Relaxed structures from a DFT study of an adlayer of CHC on Al/Co-terminated CoAl(110)

They can include metastable forms and reference structures, such as a clean host or a free molecule. Learned potentials proposed many of the starting structures, and made any amorphous part.

A slab (Al32C8Co32H4), relaxed in rev-vdW-DF2 with the first 32 atoms held:
76
Lattice="9.8332 0 0 -3.2777 9.2708 0 0 0 25" pbc="T T F"
Al 0 0 6
Co 2.458 0 6
Al 4.917 0 6
Co 7.375 0 6
Co -0.819 2.318 6
Al 1.639 2.318 6
Co 4.097 2.318 6
Al 6.555 2.318 6
Al -1.639 4.635 6
Co 0.819 4.635 6
Al 3.278 4.635 6
Co 5.736 4.635 6
Co -2.458 6.953 6
Al 0 6.953 6
Co 2.458 6.953 6
Al 4.917 6.953 6
Co 0.819 1.159 8.007
Al 3.278 1.159 8.007
Co 5.736 1.159 8.007
Al 8.194 1.159 8.007
Al 0 3.477 8.007
Co 2.458 3.477 8.007
Al 4.917 3.477 8.007
Co 7.375 3.477 8.007
Co -0.819 5.794 8.007
Al 1.639 5.794 8.007
Co 4.097 5.794 8.007
Al 6.555 5.794 8.007
Al -1.639 8.112 8.007
Co 0.819 8.112 8.007
Al 3.278 8.112 8.007
Co 5.736 8.112 8.007
Co 2.468 0.005 10.031
Co 7.385 0.005 10.031
Al 1.639 2.318 10.029
Al 6.555 2.318 10.029
Al -1.635 4.643 9.97
Co 0.809 4.631 10.031
Al 3.281 4.643 9.97
Co 5.726 4.631 10.031
Co -2.458 6.953 10.001
Al 0 6.953 10.018
Co 2.458 6.953 10.001
Al 4.916 6.953 10.018
Al 1.635 9.264 9.97
Al 6.552 9.264 9.97
Co -0.819 2.318 10.066
Co 4.097 2.318 10.066
Co 0.733 0.992 11.969
Co 5.65 0.992 11.97
Co 2.544 3.644 11.97
Co 7.461 3.644 11.97
Co -0.908 5.716 11.987
Co 4.009 5.716 11.987
Co 0.908 8.19 11.987
Co 5.824 8.19 11.987
Al 1.535 5.873 12.052
Al 6.452 5.874 12.052
Al -1.535 8.033 12.052
Al 3.381 8.033 12.052
Al 3.079 1.298 12.156
Al 7.995 1.298 12.156
Al 0.199 3.338 12.156
Al 5.115 3.338 12.156
C 4.285 0.417 13.332
C 9.202 0.417 13.332
C -1.007 4.219 13.332
C 3.909 4.218 13.332
C 2.816 4.982 13.517
C 7.732 4.983 13.517
C -2.816 8.924 13.517
C 2.101 8.924 13.517
H 2.34 5.299 14.453
H 7.257 5.3 14.453
H -2.34 8.608 14.454
H 2.577 8.607 14.454

A slab (Al32C8Co32H4), relaxed in rev-vdW-DF2 with the first 32 atoms held:
76
Lattice="9.8332 0 0 -3.2777 9.2708 0 0 0 25" pbc="T T F"
Al 0 0 6
Co 2.458 0 6
Al 4.917 0 6
Co 7.375 0 6
Co -0.819 2.318 6
Al 1.639 2.318 6
Co 4.097 2.318 6
Al 6.555 2.318 6
Al -1.639 4.635 6
Co 0.819 4.635 6
Al 3.278 4.635 6
Co 5.736 4.635 6
Co -2.458 6.953 6
Al 0 6.953 6
Co 2.458 6.953 6
Al 4.917 6.953 6
Co 0.819 1.159 8.007
Al 3.278 1.159 8.007
Co 5.736 1.159 8.007
Al 8.194 1.159 8.007
Al 0 3.477 8.007
Co 2.458 3.477 8.007
Al 4.917 3.477 8.007
Co 7.375 3.477 8.007
Co -0.819 5.794 8.007
Al 1.639 5.794 8.007
Co 4.097 5.794 8.007
Al 6.555 5.794 8.007
Al -1.639 8.112 8.007
Co 0.819 8.112 8.007
Al 3.278 8.112 8.007
Co 5.736 8.112 8.007
Co 2.448 0.005 10.01
Al 4.909 0.003 10.032
Al 1.627 2.311 9.985
Co 4.094 2.328 9.997
Al 6.561 2.316 9.977
Co 9.009 2.311 10.047
Al -1.622 4.621 10.026
Co 0.831 4.635 10.045
Al 3.296 4.648 10.002
Co 5.755 4.634 9.998
Co -2.448 6.937 10
Al 0.005 6.948 9.984
Al 4.92 6.954 9.968
Al 6.556 9.257 10.018
Co 2.459 6.956 10.069
Co 4.095 9.268 10.067
Co 0.929 1.137 12.009
Co 5.772 1.312 11.984
Co 2.489 3.348 11.955
Co 7.307 3.356 11.994
Co -0.736 5.886 11.996
Co 4.252 5.871 11.966
Co 5.72 7.943 11.971
Co 0.676 8.026 12.003
Al 8.395 0.998 12.142
Al 3.373 1.112 12.077
Al -0.078 3.535 12.095
Al 4.859 3.554 12.059
Al 1.866 5.64 12.15
Al 6.69 5.695 12.065
Al -1.729 8.129 12.064
Al 3.072 8.252 12.15
C 7.168 1.834 13.329
C 1.541 2.67 13.303
C 0.656 6.506 13.329
C 4.308 7.384 13.3
C 6.12 2.653 13.531
C 5.392 6.615 13.517
C -0.464 7.218 13.546
C 0.475 2.042 13.752
H 5.659 2.976 14.473
H 5.841 6.295 14.465
H -0.923 7.529 14.491
H -0.105 1.879 14.655

A slab (Al32C8Co32H4), relaxed in rev-vdW-DF2 with the first 32 atoms held:
76
Lattice="9.8332 0 0 -3.2777 9.2708 0 0 0 25" pbc="T T F"
Al 0 0 6
Co 2.458 0 6
Al 4.917 0 6
Co 7.375 0 6
Co -0.819 2.318 6
Al 1.639 2.318 6
Co 4.097 2.318 6
Al 6.555 2.318 6
Al -1.639 4.635 6
Co 0.819 4.635 6
Al 3.278 4.635 6
Co 5.736 4.635 6
Co -2.458 6.953 6
Al 0 6.953 6
Co 2.458 6.953 6
Al 4.917 6.953 6
Co 0.819 1.159 8.007
Al 3.278 1.159 8.007
Co 5.736 1.159 8.007
Al 8.194 1.159 8.007
Al 0 3.477 8.007
Co 2.458 3.477 8.007
Al 4.917 3.477 8.007
Co 7.375 3.477 8.007
Co -0.819 5.794 8.007
Al 1.639 5.794 8.007
Co 4.097 5.794 8.007
Al 6.555 5.794 8.007
Al -1.639 8.112 8.007
Co 0.819 8.112 8.007
Al 3.278 8.112 8.007
Co 5.736 8.112 8.007
Al 0.006 0.001 9.983
Co 2.466 0.002 10.045
Al 4.914 0.002 9.979
Co -0.804 2.323 10.043
Al 1.643 2.328 10.021
Al 6.57 2.31 10.034
Co 0.799 4.642 10.033
Al 3.275 4.643 9.967
Co 5.727 4.622 10.035
Al 8.189 4.642 9.983
Al 4.904 6.936 9.996
Al -0.01 6.964 10.025
Co 2.446 6.955 10
Co 7.369 6.965 10.011
Co 4.103 9.256 10
Co 4.105 2.323 10.066
Co 5.716 0.998 11.988
Co 0.727 1.123 11.997
Co 2.524 3.643 11.962
Co 7.485 3.596 12.004
Co -0.934 5.735 11.995
Co 3.998 5.714 11.976
Al 1.523 5.889 12.049
Al 6.439 5.872 12.035
Co 0.903 8.223 11.994
Co 5.723 8.186 11.963
Al 8.115 1.191 12.071
Al 3.093 1.308 12.13
Al -1.559 8.05 12.104
Al 3.349 8.025 12.066
Al 5.123 3.334 12.163
Al 0.173 3.39 12.18
C 4.311 0.48 13.331
C 3.898 4.215 13.32
C 6.644 8.888 13.323
C -1.011 4.286 13.374
C 2.805 4.98 13.507
C 7.688 4.996 13.523
C 2.08 8.932 13.535
C 1.155 0.247 13.767
H 2.328 5.294 14.444
H 7.19 5.316 14.447
H 2.543 8.608 14.476
H 1.731 0.44 14.667

A slab (Al32C10Co32H5), relaxed in rev-vdW-DF2 with the first 32 atoms held:
79
Lattice="9.8332 0 0 -3.2777 9.2708 0 0 0 25" pbc="T T F"
Al 0 0 6
Co 2.458 0 6
Al 4.917 0 6
Co 7.375 0 6
Co -0.819 2.318 6
Al 1.639 2.318 6
Co 4.097 2.318 6
Al 6.555 2.318 6
Al -1.639 4.635 6
Co 0.819 4.635 6
Al 3.278 4.635 6
Co 5.736 4.635 6
Co -2.458 6.953 6
Al 0 6.953 6
Co 2.458 6.953 6
Al 4.917 6.953 6
Co 0.819 1.159 8.007
Al 3.278 1.159 8.007
Co 5.736 1.159 8.007
Al 8.194 1.159 8.007
Al 0 3.477 8.007
Co 2.458 3.477 8.007
Al 4.917 3.477 8.007
Co 7.375 3.477 8.007
Co -0.819 5.794 8.007
Al 1.639 5.794 8.007
Co 4.097 5.794 8.007
Al 6.555 5.794 8.007
Al -1.639 8.112 8.007
Co 0.819 8.112 8.007
Al 3.278 8.112 8.007
Co 5.736 8.112 8.007
Al 4.908 0.003 10.034
Co 7.353 0.009 10.05
Al 1.646 2.322 10.023
Al 6.546 2.332 9.97
Co 8.993 2.31 10.016
Al -1.635 4.63 10.02
Co 0.846 4.609 10.038
Al 3.283 4.643 10.005
Co 5.719 4.655 10.024
Al 0.008 6.935 9.966
Co 2.491 6.95 10.048
Co -2.433 6.95 10.015
Al 4.924 6.965 9.957
Co -0.815 9.264 10.048
Al 6.549 9.264 9.97
Co 4.064 2.328 10.058
Co 0.772 1.193 11.909
Co 5.727 8.032 11.901
Co 5.76 1.359 11.978
Co 7.253 3.416 11.994
Al 4.814 3.582 12.017
Al 1.757 5.722 12.012
Co -0.686 5.838 11.993
Co 0.755 7.923 11.967
Al 8.3 1.028 12.134
Al -0.163 3.493 12.06
Al 6.713 5.757 12.054
Co 4.304 6.018 12.098
Al -1.781 8.219 12.135
Al 3.421 0.991 12.156
Al 3.08 8.291 12.169
Co 2.148 3.197 12.478
C 3.359 4.767 13.101
C 2.016 1.395 13.422
C 7.143 1.91 13.359
C -0.613 7.348 13.355
C 4.424 7.631 13.354
C 6.062 2.692 13.526
C 0.495 6.606 13.519
C 5.525 6.875 13.53
C 0.877 2.088 13.638
C 2.827 4.042 14.043
H 0.992 6.274 14.439
H 6.032 6.552 14.448
H 0.287 2.336 14.524
H 5.584 3.033 14.453
H 2.749 3.819 15.102

A slab (Al32C10Co32H5), relaxed in rev-vdW-DF2 with the first 32 atoms held:
79
Lattice="9.8332 0 0 -3.2777 9.2708 0 0 0 25" pbc="T T F"
Al 0 0 6
Co 2.458 0 6
Al 4.917 0 6
Co 7.375 0 6
Co -0.819 2.318 6
Al 1.639 2.318 6
Co 4.097 2.318 6
Al 6.555 2.318 6
Al -1.639 4.635 6
Co 0.819 4.635 6
Al 3.278 4.635 6
Co 5.736 4.635 6
Co -2.458 6.953 6
Al 0 6.953 6
Co 2.458 6.953 6
Al 4.917 6.953 6
Co 0.819 1.159 8.007
Al 3.278 1.159 8.007
Co 5.736 1.159 8.007
Al 8.194 1.159 8.007
Al 0 3.477 8.007
Co 2.458 3.477 8.007
Al 4.917 3.477 8.007
Co 7.375 3.477 8.007
Co -0.819 5.794 8.007
Al 1.639 5.794 8.007
Co 4.097 5.794 8.007
Al 6.555 5.794 8.007
Al -1.639 8.112 8.007
Co 0.819 8.112 8.007
Al 3.278 8.112 8.007
Co 5.736 8.112 8.007
Al 4.922 0.009 10.006
Al 1.649 2.316 9.968
Al 6.564 2.335 9.97
Co 9.012 2.3 10.016
Co 0.818 4.63 9.992
Al 3.269 4.636 10.018
Co 5.721 4.646 9.989
Al 8.189 4.63 9.967
Co -2.45 6.962 10.02
Al 0.004 6.955 10.037
Al 4.904 6.953 9.964
Al -3.275 9.267 10.026
Co 7.359 0.019 10.078
Co 4.105 2.303 10.051
Co 2.445 6.972 10.064
Co -0.798 9.245 10.099
Co 7.322 3.473 11.929
Co -0.801 5.745 11.942
Co 0.926 1.282 11.968
Co 2.382 3.379 11.998
Al -0.085 3.502 12.022
Al 4.828 3.604 12.048
Al 1.701 5.661 12.05
Al 6.626 5.74 12.015
Co 4.152 5.893 11.996
Co 5.634 7.975 11.963
Al 3.443 1.06 12.079
Co 5.885 1.456 12.105
Al 3.142 8.22 12.068
Al 8.409 1.05 12.162
Al -1.848 8.198 12.165
Co 0.632 7.737 12.466
C 5.009 0.136 13.094
C 4.303 7.381 13.343
C 2.276 1.879 13.352
C 7.361 2.095 13.372
C -0.993 7.024 13.438
C 1.169 2.627 13.513
C 6.278 2.878 13.542
C 5.399 6.617 13.504
C 0.04 6.178 13.644
C 1.581 8.439 13.957
H 0.667 2.932 14.44
H 5.902 6.31 14.43
H 5.777 3.218 14.456
H 0.496 5.746 14.539
H 1.747 8.118 14.981

A slab (Al32C10Co32H5), relaxed in rev-vdW-DF2 with the first 32 atoms held:
79
Lattice="9.8332 0 0 -3.2777 9.2708 0 0 0 25" pbc="T T F"
Al 0 0 6
Co 2.458 0 6
Al 4.917 0 6
Co 7.375 0 6
Co -0.819 2.318 6
Al 1.639 2.318 6
Co 4.097 2.318 6
Al 6.555 2.318 6
Al -1.639 4.635 6
Co 0.819 4.635 6
Al 3.278 4.635 6
Co 5.736 4.635 6
Co -2.458 6.953 6
Al 0 6.953 6
Co 2.458 6.953 6
Al 4.917 6.953 6
Co 0.819 1.159 8.007
Al 3.278 1.159 8.007
Co 5.736 1.159 8.007
Al 8.194 1.159 8.007
Al 0 3.477 8.007
Co 2.458 3.477 8.007
Al 4.917 3.477 8.007
Co 7.375 3.477 8.007
Co -0.819 5.794 8.007
Al 1.639 5.794 8.007
Co 4.097 5.794 8.007
Al 6.555 5.794 8.007
Al -1.639 8.112 8.007
Co 0.819 8.112 8.007
Al 3.278 8.112 8.007
Co 5.736 8.112 8.007
Al -0.006 0.024 9.964
Al 1.639 2.311 9.991
Co 4.1 2.309 9.999
Al 6.562 2.316 9.993
Co 9.003 2.335 10.044
Al -1.63 4.639 10.001
Al 3.287 4.629 9.965
Co 5.735 4.63 10.002
Co -2.438 6.948 10.026
Al 4.918 6.945 9.974
Co -0.81 9.257 10.043
Al 1.642 9.257 10.007
Co 4.092 9.27 10.035
Co 0.812 4.628 10.053
Al 0.011 6.949 10.072
Co 2.46 6.957 10.059
Co 5.817 8.126 11.903
Co 0.863 1.111 11.96
Co 5.692 1.132 11.968
Co 2.568 3.498 11.96
Co 7.376 3.547 11.971
Al 1.69 5.742 12.002
Co 4.16 5.742 11.986
Al 6.505 5.835 12.044
Al 3.234 1.207 12.07
Al 8.127 1.212 12.085
Al 4.968 3.418 12.054
Al -1.705 8.15 12.067
Al 0.189 3.331 12.18
Co -0.901 5.594 12.168
Al 3.502 8.004 12.168
Co 1.024 8.265 12.192
C -0.493 7.317 13.23
C 3.194 4.49 13.337
C 6.195 9.217 13.272
C -1.137 3.994 13.398
C 2.474 9.033 13.415
C 0.572 6.56 13.477
C 4.642 0.514 13.576
C 7.609 4.773 13.562
C -0.111 1.15 13.74
C 3.801 5.515 13.89
H 4.152 0.866 14.492
H 7.126 5.129 14.48
H 0.97 6.258 14.459
H -0.128 1.722 14.662
H 3.992 5.995 14.846

A slab (Al32C10Co32H5), relaxed in rev-vdW-DF2 with the first 32 atoms held:
79
Lattice="9.8332 0 0 -3.2777 9.2708 0 0 0 25" pbc="T T F"
Al 0 0 6
Co 2.458 0 6
Al 4.917 0 6
Co 7.375 0 6
Co -0.819 2.318 6
Al 1.639 2.318 6
Co 4.097 2.318 6
Al 6.555 2.318 6
Al -1.639 4.635 6
Co 0.819 4.635 6
Al 3.278 4.635 6
Co 5.736 4.635 6
Co -2.458 6.953 6
Al 0 6.953 6
Co 2.458 6.953 6
Al 4.917 6.953 6
Co 0.819 1.159 8.007
Al 3.278 1.159 8.007
Co 5.736 1.159 8.007
Al 8.194 1.159 8.007
Al 0 3.477 8.007
Co 2.458 3.477 8.007
Al 4.917 3.477 8.007
Co 7.375 3.477 8.007
Co -0.819 5.794 8.007
Al 1.639 5.794 8.007
Co 4.097 5.794 8.007
Al 6.555 5.794 8.007
Al -1.639 8.112 8.007
Co 0.819 8.112 8.007
Al 3.278 8.112 8.007
Co 5.736 8.112 8.007
Al 0.004 0.002 9.956
Co 2.468 0.003 10.004
Al 4.918 0.001 9.996
Co -0.82 2.321 10.014
Al 1.66 2.313 9.967
Co 4.119 2.314 10.041
Al 6.566 2.329 10.012
Al 3.274 4.635 10.003
Co -2.452 6.945 10.033
Al -0.007 6.944 10.003
Co 2.435 6.962 10.037
Al 4.895 6.959 9.964
Co 4.089 9.266 10
Co 0.816 4.641 10.053
Co 5.737 4.63 10.07
Al 8.188 4.635 10.077
Co 0.84 1.2 11.932
Co 5.726 8.084 11.919
Al 8.285 1.038 12.048
Co 5.809 1.183 11.966
Al 0.02 3.434 11.999
Co 2.418 3.444 11.973
Co 4.121 5.825 11.952
Co 0.751 8.086 11.965
Al -1.714 8.201 12.049
Al 3.35 1.111 12.087
Al 6.474 5.883 12.069
Al 3.203 8.159 12.094
Co 7.347 3.201 12.222
Al 4.773 3.577 12.171
Al 1.797 5.701 12.175
Co -0.689 5.966 12.181
C 7.662 4.99 13.214
C 1.71 1.946 13.312
C 4.86 7.327 13.296
C 5.809 2.558 13.422
C 0.75 6.722 13.42
C -1.101 4.251 13.492
C 6.856 1.73 13.586
C -0.34 7.503 13.56
C 2.723 2.639 13.783
C 3.817 6.676 13.762
H 7.344 1.339 14.486
H -0.675 3.995 14.473
H -0.836 7.864 14.471
H 3.279 2.833 14.696
H 3.273 6.483 14.681

A slab (Al32C12Co32H6), relaxed in rev-vdW-DF2 with the first 32 atoms held:
82
Lattice="9.8332 0 0 -3.2777 9.2708 0 0 0 25" pbc="T T F"
Al 0 0 6
Co 2.458 0 6
Al 4.917 0 6
Co 7.375 0 6
Co -0.819 2.318 6
Al 1.639 2.318 6
Co 4.097 2.318 6
Al 6.555 2.318 6
Al -1.639 4.635 6
Co 0.819 4.635 6
Al 3.278 4.635 6
Co 5.736 4.635 6
Co -2.458 6.953 6
Al 0 6.953 6
Co 2.458 6.953 6
Al 4.917 6.953 6
Co 0.819 1.159 8.007
Al 3.278 1.159 8.007
Co 5.736 1.159 8.007
Al 8.194 1.159 8.007
Al 0 3.477 8.007
Co 2.458 3.477 8.007
Al 4.917 3.477 8.007
Co 7.375 3.477 8.007
Co -0.819 5.794 8.007
Al 1.639 5.794 8.007
Co 4.097 5.794 8.007
Al 6.555 5.794 8.007
Al -1.639 8.112 8.007
Co 0.819 8.112 8.007
Al 3.278 8.112 8.007
Co 5.736 8.112 8.007
Al 4.912 0.01 10.013
Al 1.652 2.316 10.019
Al 6.551 2.339 9.97
Co 9.001 2.297 10.005
Co 0.838 4.607 10.018
Al 3.277 4.644 9.996
Al 8.194 4.624 9.971
Co 5.707 4.663 10.01
Al 0.015 6.947 10.031
Co -2.432 6.954 10.006
Al 4.916 6.97 9.952
Al 6.551 9.261 9.966
Co 7.338 0.026 10.065
Co 4.081 2.318 10.086
Co 2.467 6.962 10.092
Co -0.797 9.243 10.078
Co 0.793 1.16 11.912
Co 7.295 3.483 11.94
Co 5.713 8.049 11.896
Al -0.127 3.441 12.03
Al 4.825 3.633 12.013
Al 1.722 5.649 12.006
Co -0.755 5.712 11.954
Al 6.678 5.777 12.016
Al 3.388 1.022 12.087
Al 8.316 1.06 12.142
Co 5.816 1.49 12.117
Co 4.276 6.024 12.108
Al -1.787 8.171 12.14
Al 3.156 8.255 12.081
Co 2.179 3.168 12.515
Co 0.674 7.698 12.455
C 4.992 0.138 13.104
C 3.34 4.768 13.125
C 2.033 1.36 13.443
C 7.307 2.098 13.397
C -0.964 7.011 13.447
C 4.441 7.629 13.373
C 5.543 6.872 13.517
C 0.892 2.051 13.645
C 6.24 2.904 13.552
C 0.076 6.18 13.655
C 1.58 8.437 13.96
C 2.791 4.06 14.073
H 6.08 6.547 14.416
H 0.284 2.298 14.519
H 5.741 3.272 14.456
H 0.542 5.735 14.539
H 1.731 8.119 14.987
H 2.692 3.874 15.139

A slab (Al32C12Co32H6), relaxed in rev-vdW-DF2 with the first 32 atoms held:
82
Lattice="9.8332 0 0 -3.2777 9.2708 0 0 0 25" pbc="T T F"
Al 0 0 6
Co 2.458 0 6
Al 4.917 0 6
Co 7.375 0 6
Co -0.819 2.318 6
Al 1.639 2.318 6
Co 4.097 2.318 6
Al 6.555 2.318 6
Al -1.639 4.635 6
Co 0.819 4.635 6
Al 3.278 4.635 6
Co 5.736 4.635 6
Co -2.458 6.953 6
Al 0 6.953 6
Co 2.458 6.953 6
Al 4.917 6.953 6
Co 0.819 1.159 8.007
Al 3.278 1.159 8.007
Co 5.736 1.159 8.007
Al 8.194 1.159 8.007
Al 0 3.477 8.007
Co 2.458 3.477 8.007
Al 4.917 3.477 8.007
Co 7.375 3.477 8.007
Co -0.819 5.794 8.007
Al 1.639 5.794 8.007
Co 4.097 5.794 8.007
Al 6.555 5.794 8.007
Al -1.639 8.112 8.007
Co 0.819 8.112 8.007
Al 3.278 8.112 8.007
Co 5.736 8.112 8.007
Co 2.439 0.005 10.04
Co 7.356 0.005 10.04
Al 1.635 2.331 10.028
Co 4.058 2.321 10.034
Al 6.552 2.331 10.028
Co 8.975 2.321 10.034
Al -1.631 4.639 9.996
Al 3.286 4.639 9.996
Co -2.414 6.942 10.033
Co 2.502 6.942 10.033
Al 0.016 6.955 9.954
Al 4.933 6.955 9.954
Al 1.625 9.267 9.978
Al 6.541 9.267 9.979
Co 0.826 4.628 10.065
Co 5.742 4.628 10.065
Co 0.716 1.228 11.935
Co 5.633 1.227 11.934
Co 0.816 8.012 11.907
Co 5.732 8.012 11.908
Al -0.174 3.517 12.01
Al 4.742 3.516 12.01
Al 1.803 5.76 12.008
Al 6.72 5.761 12.008
Al 3.328 1.01 12.135
Al 8.244 1.01 12.136
Co -0.58 5.966 12.097
Co 4.337 5.965 12.098
Al -1.784 8.249 12.143
Al 3.133 8.249 12.143
Co 2.101 3.227 12.533
Co 7.018 3.228 12.53
C -1.561 4.751 13.121
C 3.355 4.75 13.122
C -0.485 7.581 13.372
C 4.431 7.58 13.372
C 1.972 1.413 13.456
C 6.886 1.414 13.456
C 0.628 6.845 13.532
C 5.545 6.844 13.533
C 0.839 2.108 13.674
C 5.753 2.112 13.671
C 2.765 4.091 14.082
C 7.685 4.088 14.081
H 1.147 6.508 14.438
H 6.064 6.508 14.438
H 0.245 2.364 14.555
H 5.158 2.368 14.551
H 2.662 3.923 15.15
H 7.583 3.917 15.148

A slab (Al32C12Co32H6), relaxed in rev-vdW-DF2 with the first 32 atoms held:
82
Lattice="9.8332 0 0 -3.2777 9.2708 0 0 0 25" pbc="T T F"
Al 0 0 6
Co 2.458 0 6
Al 4.917 0 6
Co 7.375 0 6
Co -0.819 2.318 6
Al 1.639 2.318 6
Co 4.097 2.318 6
Al 6.555 2.318 6
Al -1.639 4.635 6
Co 0.819 4.635 6
Al 3.278 4.635 6
Co 5.736 4.635 6
Co -2.458 6.953 6
Al 0 6.953 6
Co 2.458 6.953 6
Al 4.917 6.953 6
Co 0.819 1.159 8.007
Al 3.278 1.159 8.007
Co 5.736 1.159 8.007
Al 8.194 1.159 8.007
Al 0 3.477 8.007
Co 2.458 3.477 8.007
Al 4.917 3.477 8.007
Co 7.375 3.477 8.007
Co -0.819 5.794 8.007
Al 1.639 5.794 8.007
Co 4.097 5.794 8.007
Al 6.555 5.794 8.007
Al -1.639 8.112 8.007
Co 0.819 8.112 8.007
Al 3.278 8.112 8.007
Co 5.736 8.112 8.007
Al 0.038 0.013 9.968
Al 4.943 0.019 10.01
Co 7.383 0.007 10.036
Al 1.612 2.299 10.01
Al 6.517 2.305 9.968
Co 9.006 2.311 10.036
Co 5.688 4.634 10.017
Al 8.151 4.611 9.97
Al 3.247 4.656 9.999
Al 0.031 6.932 9.999
Co -2.411 6.955 10.017
Al 4.96 6.978 9.97
Co 4.064 2.334 10.069
Co 0.812 4.601 10.063
Co 2.465 6.987 10.063
Co -0.786 9.255 10.069
Co 7.23 3.377 11.926
Co 5.881 8.212 11.925
Al 8.194 1.159 12.001
Co -0.978 5.678 11.979
Al 1.639 5.794 11.963
Al 6.556 5.794 12.042
Co 4.256 5.911 11.979
Al 3.278 1.159 12.058
Al -0.26 3.523 12.149
Al 4.692 3.59 12.051
Al -1.414 7.999 12.051
Al 3.538 8.065 12.149
Co 0.798 1.092 12.205
Co 5.758 1.226 12.205
Co 2.216 3.238 12.184
Co 1.062 8.351 12.184
C 3.088 4.665 13.008
C 0.189 6.923 13.009
C 5.917 2.973 13.371
C -2.639 8.616 13.371
C 9.355 0.069 13.536
C 7.034 2.249 13.537
C 0.81 2.685 13.491
C 2.468 8.903 13.49
C 4.635 0.37 13.66
C 1.921 1.948 13.66
C -0.095 5.804 13.662
C 3.373 5.785 13.662
H 8.891 0.44 14.455
H 7.498 1.878 14.455
H 4.174 0.763 14.57
H 2.381 1.555 14.57
H 0.101 5.311 14.614
H 3.177 6.278 14.614

A slab (Al32C14Co32H7), relaxed in rev-vdW-DF2 with the first 32 atoms held:
85
Lattice="9.8332 0 0 -3.2777 9.2708 0 0 0 25" pbc="T T F"
Al 0 0 6
Co 2.458 0 6
Al 4.917 0 6
Co 7.375 0 6
Co -0.819 2.318 6
Al 1.639 2.318 6
Co 4.097 2.318 6
Al 6.555 2.318 6
Al -1.639 4.635 6
Co 0.819 4.635 6
Al 3.278 4.635 6
Co 5.736 4.635 6
Co -2.458 6.953 6
Al 0 6.953 6
Co 2.458 6.953 6
Al 4.917 6.953 6
Co 0.819 1.159 8.007
Al 3.278 1.159 8.007
Co 5.736 1.159 8.007
Al 8.194 1.159 8.007
Al 0 3.477 8.007
Co 2.458 3.477 8.007
Al 4.917 3.477 8.007
Co 7.375 3.477 8.007
Co -0.819 5.794 8.007
Al 1.639 5.794 8.007
Co 4.097 5.794 8.007
Al 6.555 5.794 8.007
Al -1.639 8.112 8.007
Co 0.819 8.112 8.007
Al 3.278 8.112 8.007
Co 5.736 8.112 8.007
Al 0.032 6.956 9.938
Co 2.45 0.013 10.027
Al 4.922 0.025 9.955
Al 1.612 2.312 9.996
Al 6.533 2.312 9.995
Al 3.257 4.648 10.024
Al 8.196 4.618 9.989
Co -2.448 6.953 10.023
Co 2.501 6.96 10.036
Al 4.948 6.973 9.961
Al -3.264 9.252 10.02
Co 4.067 2.338 10.069
Co 9 2.293 10.067
Co 0.82 4.616 10.053
Co 5.729 4.617 10.054
Co 4.1 9.259 10.056
Co -0.654 5.84 11.931
Co 0.892 8.1 11.895
Al 3.301 1.122 12.018
Al 8.206 1.089 12.003
Al 6.693 5.72 11.973
Al 1.647 5.866 12.03
Co 4.369 5.947 12.037
Al -1.441 7.993 12.006
Co 0.887 1.191 12.143
Al -0.19 3.514 12.08
Al 4.744 3.56 12.056
Al 3.211 8.18 12.095
Co 5.732 1.18 12.186
Co 7.209 3.215 12.173
Co 2.277 3.278 12.168
Co 5.724 7.983 12.154
C 3.315 4.787 12.954
C 8.08 4.596 13.073
C 4.761 0.104 13.309
C -2.589 8.755 13.286
C 9.44 0.246 13.459
C 0.874 2.666 13.466
C 5.769 2.771 13.471
C 4.278 7.384 13.461
C 2.014 1.939 13.608
C 5.372 6.616 13.596
C 6.831 1.965 13.658
C 2.212 4.784 13.675
C -1.395 5.71 13.687
C 0.69 8.538 13.882
H 9.005 0.586 14.406
H 2.514 1.537 14.498
H 5.883 6.193 14.465
H 7.296 1.569 14.563
H 1.824 4.596 14.67
H -1.495 6.212 14.65
H 0.209 8.161 14.774

A slab (Al32C14Co32H7), relaxed in rev-vdW-DF2 with the first 32 atoms held:
85
Lattice="9.8332 0 0 -3.2777 9.2708 0 0 0 25" pbc="T T F"
Al 0 0 6
Co 2.458 0 6
Al 4.917 0 6
Co 7.375 0 6
Co -0.819 2.318 6
Al 1.639 2.318 6
Co 4.097 2.318 6
Al 6.555 2.318 6
Al -1.639 4.635 6
Co 0.819 4.635 6
Al 3.278 4.635 6
Co 5.736 4.635 6
Co -2.458 6.953 6
Al 0 6.953 6
Co 2.458 6.953 6
Al 4.917 6.953 6
Co 0.819 1.159 8.007
Al 3.278 1.159 8.007
Co 5.736 1.159 8.007
Al 8.194 1.159 8.007
Al 0 3.477 8.007
Co 2.458 3.477 8.007
Al 4.917 3.477 8.007
Co 7.375 3.477 8.007
Co -0.819 5.794 8.007
Al 1.639 5.794 8.007
Co 4.097 5.794 8.007
Al 6.555 5.794 8.007
Al -1.639 8.112 8.007
Co 0.819 8.112 8.007
Al 3.278 8.112 8.007
Co 5.736 8.112 8.007
Al 0.046 0.014 9.958
Al 4.949 0.023 9.99
Co 7.385 0.011 10.024
Al 1.614 2.296 10.01
Al 6.519 2.309 9.961
Co 9.004 2.311 10.022
Al 3.245 4.646 9.98
Co 5.695 4.641 10.024
Al 8.155 4.628 10.003
Co -2.412 6.944 10.05
Al 0.029 6.923 10.007
Al 4.955 6.984 9.961
Co 4.066 2.333 10.06
Co 0.788 4.605 10.078
Co 2.461 6.981 10.057
Co -0.781 9.242 10.069
Co 7.25 3.355 11.913
Co 4.181 5.905 11.944
Co 5.867 8.235 11.899
Al 3.279 1.159 12.041
Al 8.197 1.156 11.992
Al 4.707 3.587 12.036
Al 1.661 5.745 11.955
Al -0.216 3.469 12.105
Al 6.453 5.859 12.074
Al -1.393 7.973 12.052
Al 3.536 8.071 12.124
Co 1.061 8.375 12.137
Co 0.812 1.089 12.192
Co 5.763 1.206 12.195
Co 2.238 3.227 12.196
Co -1.05 5.588 12.188
C 3.11 4.636 13.039
C 0.281 6.955 12.997
C 5.908 2.925 13.349
C -2.637 8.604 13.335
C 9.366 0.063 13.52
C 7.028 2.213 13.522
C 0.816 2.662 13.498
C 2.464 8.877 13.478
C 4.643 0.363 13.639
C 1.931 1.931 13.662
C 7.681 5.459 13.69
C 3.55 5.699 13.704
C 0.261 5.821 13.653
H 8.918 0.442 14.443
H 7.499 1.854 14.441
H 4.179 0.767 14.541
H 2.393 1.53 14.567
H 0.479 5.305 14.584
C 7.029 5.549 14.734
H 3.498 6.157 14.692
H 6.447 5.567 15.634
